Relaxed point defects in TiV2C (Cmcm)

Each is one defect in a periodic cell, named by the atoms that it adds and removes. Nearby atoms may have rearranged, and its site needn't be the most stable one. Unless it was free, the lattice is the bulk crystal's, which may come from another functional.

Br in place of one C atom (BrC23Ti24V48), relaxed in r2SCAN:
96
Lattice="0 8.7189 6.8469 -9.2043 0 -6.8469 -18.4086 -17.4377 -13.6937" pbc="T T T"
V -24.528 -14.43 -17.504
V -23.008 -16.112 -16.728
C -21.476 -15.37 -15.407
Ti -23.011 -13.534 -15.405
C -26.06 -10.987 -15.36
C -23.011 -11.007 -15.405
V -19.939 -16.103 -14.08
V -24.537 -11.756 -14.067
V -21.485 -11.75 -14.102
V -20.054 -10.005 -13.408
V -18.409 -14.403 -13.298
V -23.014 -10.058 -13.304
C -16.869 -15.171 -11.982
Ti -20.057 -12.765 -11.982
Ti -16.76 -12.765 -11.982
Br -18.409 -10.878 -11.982
C -21.488 -10.783 -11.982
Ti -24.547 -8.276 -11.982
Ti -21.498 -8.252 -11.982
Ti -18.409 -8.168 -11.982
V -21.478 -5.687 -10.653
V -18.409 -5.676 -10.656
V -15.34 -5.687 -10.653
V -20.054 -10.005 -10.556
V -16.763 -10.005 -10.556
V -15.333 -11.75 -9.862
V -19.944 -7.382 -9.881
V -16.873 -7.382 -9.881
V -13.809 -7.393 -9.881
V -18.409 -11.756 -9.759
Ti -12.286 -9.158 -8.582
C -15.341 -6.651 -8.56
C -12.272 -6.651 -8.557
C -18.409 -6.645 -8.56
Ti -19.95 -4.808 -8.566
Ti -16.867 -4.808 -8.566
Ti -13.806 -4.816 -8.559
C -19.962 -2.268 -8.604
C -16.856 -2.268 -8.604
C -13.806 -2.288 -8.559
Ti -15.327 -9.158 -8.535
Ti -18.409 -9.148 -8.526
V -18.409 -3.037 -7.359
V -15.333 -3.031 -7.255
V -16.878 -7.384 -7.234
V -13.803 -7.393 -7.236
V -10.74 -7.382 -7.236
V -12.28 -3.037 -7.22
V -16.763 -1.286 -6.561
V -15.323 -5.711 -6.46
V -12.273 -5.687 -6.464
V -9.204 -5.676 -6.461
V -13.803 -1.34 -6.457
V -10.741 -1.326 -6.449
C -13.795 -6.44 -5.135
C -10.743 -6.41 -5.135
C -7.666 -6.41 -5.135
Ti -13.804 -3.92 -5.135
Ti -10.743 -3.908 -5.135
Ti -7.665 -3.908 -5.135
C -15.329 -2.064 -5.135
C -12.276 -2.072 -5.135
C -9.204 -2.054 -5.135
Ti -12.27 0.443 -5.135
Ti -15.319 0.467 -5.135
Ti -9.204 0.459 -5.135
V -13.803 -1.34 -3.813
V -10.741 -1.326 -3.821
V -7.667 -1.326 -3.821
V -12.29 3.008 -3.811
V -9.204 3.035 -3.819
V -12.28 -3.037 -3.05
V -9.204 -3.029 -3.054
V -6.128 -3.037 -3.05
V -10.735 1.335 -3.037
V -7.673 1.335 -3.037
Ti -9.204 -0.429 -1.744
Ti -6.123 -0.44 -1.735
Ti -3.082 -0.44 -1.688
C -9.204 2.074 -1.71
C -6.137 2.068 -1.71
Ti -10.746 3.911 -1.705
Ti -7.663 3.911 -1.705
C -10.757 6.451 -1.666
V -7.669 1.337 -0.389
V -4.605 1.326 -0.39
V -9.204 5.69 -0.369
V -6.135 3.032 0.383
V -3.085 3.008 0.387
V -7.667 7.393 0.398
C -4.613 2.279 1.712
C -1.54 2.266 1.712
Ti -4.604 4.799 1.712
C -6.133 6.647 1.712
V -4.605 7.379 3.034
V -3.076 5.688 3.832
